Relaxed crystal structures

Y6Cu2In (Immm), relaxed in r2SCAN:
{"group": "Immm", "cell": {"a": 9.462, "b": 9.921, "c": 10.245}, "sites": [["Y", "8l", 0, 0.302, 0.2357], ["Y", "8m", 0.1931, 0, 0.1765], ["Y", "8n", 0.2856, 0.3165, 0], ["Cu", "4g", 0, 0.1534, 0], ["Cu", "4i", 0, 0, 0.3814], ["In", "2b", 0, 0.5, 0.5], ["In", "2d", 0.5, 0, 0.5]]}

Sc6Fe2Pb (Immm), relaxed in r2SCAN:
{"group": "Immm", "cell": {"a": 9.023, "b": 8.967, "c": 9.461}, "sites": [["Sc", "8l", 0, 0.2797, 0.238], ["Sc", "8m", 0.2025, 0, 0.1872], ["Sc", "8n", 0.2855, 0.3111, 0], ["Fe", "4g", 0, 0.1222, 0], ["Fe", "4i", 0, 0, 0.3854], ["Pb", "2b", 0, 0.5, 0.5], ["Pb", "2d", 0.5, 0, 0.5]]}

Sc6Fe2Pb (Immm), relaxed in PBEsol:
{"group": "Immm", "cell": {"a": 8.806, "b": 8.829, "c": 9.251}, "sites": [["Sc", "8l", 0, 0.2729, 0.2339], ["Sc", "8m", 0.202, 0, 0.1876], ["Sc", "8n", 0.2878, 0.3076, 0], ["Fe", "4g", 0, 0.1207, 0], ["Fe", "4i", 0, 0, 0.387], ["Pb", "2b", 0, 0.5, 0.5], ["Pb", "2d", 0.5, 0, 0.5]]}

MnB2 (P63/mmc), no spin, relaxed in r2SCAN:
{"group": "P6_3/mmc", "cell": {"a": 2.765, "c": 6.901}, "sites": [["Mn", "2c", "1/3", "2/3", 0.25], ["B", "4f", "1/3", "2/3", 0.5524]]}
